Relaxed surfaces of Mg4Zr5 (P63mc)

Miller indices refer to the conventional cell with roughly a = 9.6 Å, c = 15.3 Å. A slab's termination, or an adsorbate's site, needn't be the most stable one. Unless it was free, the lattice is the bulk crystal's, which may come from another functional.

A (10-12) slab (48 Mg and 60 Zr atoms), relaxed in r2SCAN with the first 45 atoms held:
108
Lattice="9.6273 0 0 0 22.6804 0 0 0 28.2533" pbc="T T F"
Zr 1.639 11.924 11.869
Zr 7.989 11.924 11.869
Mg 1.61 19.505 11.916
Zr 4.814 19.482 11.91
Mg 8.017 19.505 11.916
Zr 4.814 4.279 11.976
Mg 1.594 4.411 11.958
Mg 8.033 4.411 11.958
Zr 4.814 12.062 11.98
Mg 0 6.805 13.17
Mg 3.216 6.837 13.208
Mg 6.412 6.837 13.208
Zr 0 14.293 13.167
Zr 3.11 14.299 13.193
Zr 6.518 14.299 13.193
Zr 3.175 21.873 13.151
Zr 6.452 21.873 13.151
Zr 0 21.972 13.298
Zr 3.248 2.288 13.78
Zr 6.38 2.288 13.78
Mg 0 2.381 13.829
Zr 0 9.837 13.793
Mg 3.221 9.908 13.822
Mg 6.406 9.908 13.822
Mg 0 17.455 13.806
Mg 3.216 17.49 13.841
Mg 6.412 17.49 13.841
Zr 4.814 4.75 15.036
Zr 1.566 12.299 15.005
Zr 8.061 12.299 15.005
Mg 1.61 4.755 15.06
Mg 8.017 4.755 15.06
Mg 4.814 12.341 15.102
Mg 4.814 19.881 15.083
Zr 1.565 19.979 15.135
Zr 8.063 19.979 15.135
Zr 1.704 0.319 15.627
Zr 4.814 0.294 15.618
Zr 7.923 0.319 15.627
Mg 4.814 7.88 15.691
Zr 1.613 15.406 15.668
Zr 8.015 15.406 15.668
Mg 4.814 15.455 15.717
Zr 1.565 7.924 15.794
Zr 8.063 7.924 15.794
Zr 1.538 5.063 7.734
Zr 8.089 5.063 7.734
Zr 4.814 5.212 7.726
Mg 1.643 1.1 8.214
Mg 4.814 1.055 8.163
Mg 7.985 1.1 8.214
Mg 4.814 8.388 8.222
Zr 1.533 8.224 8.287
Zr 8.094 8.224 8.287
Mg 3.222 10.846 9.387
Mg 6.405 10.846 9.387
Zr 0 10.708 9.541
Mg 0 3.229 9.598
Zr 3.236 3.397 9.558
Zr 6.392 3.397 9.558
Zr 3.131 6.399 9.932
Zr 6.496 6.399 9.932
Zr 0 6.35 10.024
Mg 0 21.637 10.032
Mg 0 13.941 10.068
Zr 3.29 21.628 10.088
Zr 6.338 21.628 10.088
Zr 3.249 13.958 10.244
Zr 6.378 13.958 10.244
Mg 1.602 1.269 11.338
Zr 4.814 1.268 11.258
Mg 8.026 1.269 11.338
Zr 1.673 8.839 11.271
Zr 7.955 8.839 11.271
Zr 4.814 16.327 11.346
Mg 1.641 16.469 11.254
Mg 7.986 16.469 11.254
Mg 4.814 8.848 11.36
Zr 0 10.37 16.807
Zr 0 17.823 16.786
Zr 3.217 2.746 16.917
Zr 6.411 2.746 16.917
Mg 0 2.72 16.993
Mg 3.187 17.841 16.965
Mg 6.44 17.841 16.965
Mg 3.237 10.358 17.063
Mg 6.391 10.358 17.063
Zr 0 13.453 17.372
Zr 0 21.008 17.405
Zr 3.096 5.787 17.466
Zr 6.531 5.787 17.466
Mg 3.189 13.467 17.464
Mg 6.439 13.467 17.464
Mg 3.195 20.966 17.636
Mg 6.432 20.966 17.636
Zr 0 5.887 17.684
Zr 4.814 7.965 18.649
Mg 4.814 0.77 18.725
Mg 1.595 0.71 18.8
Mg 8.032 0.71 18.8
Zr 1.661 8.123 18.807
Zr 7.967 8.123 18.807
Zr 4.814 4.013 19.403
Mg 1.631 3.71 19.511
Mg 7.997 3.71 19.511
Zr 3.178 6.226 20.447
Zr 6.449 6.226 20.447
Mg 0 6.225 20.701
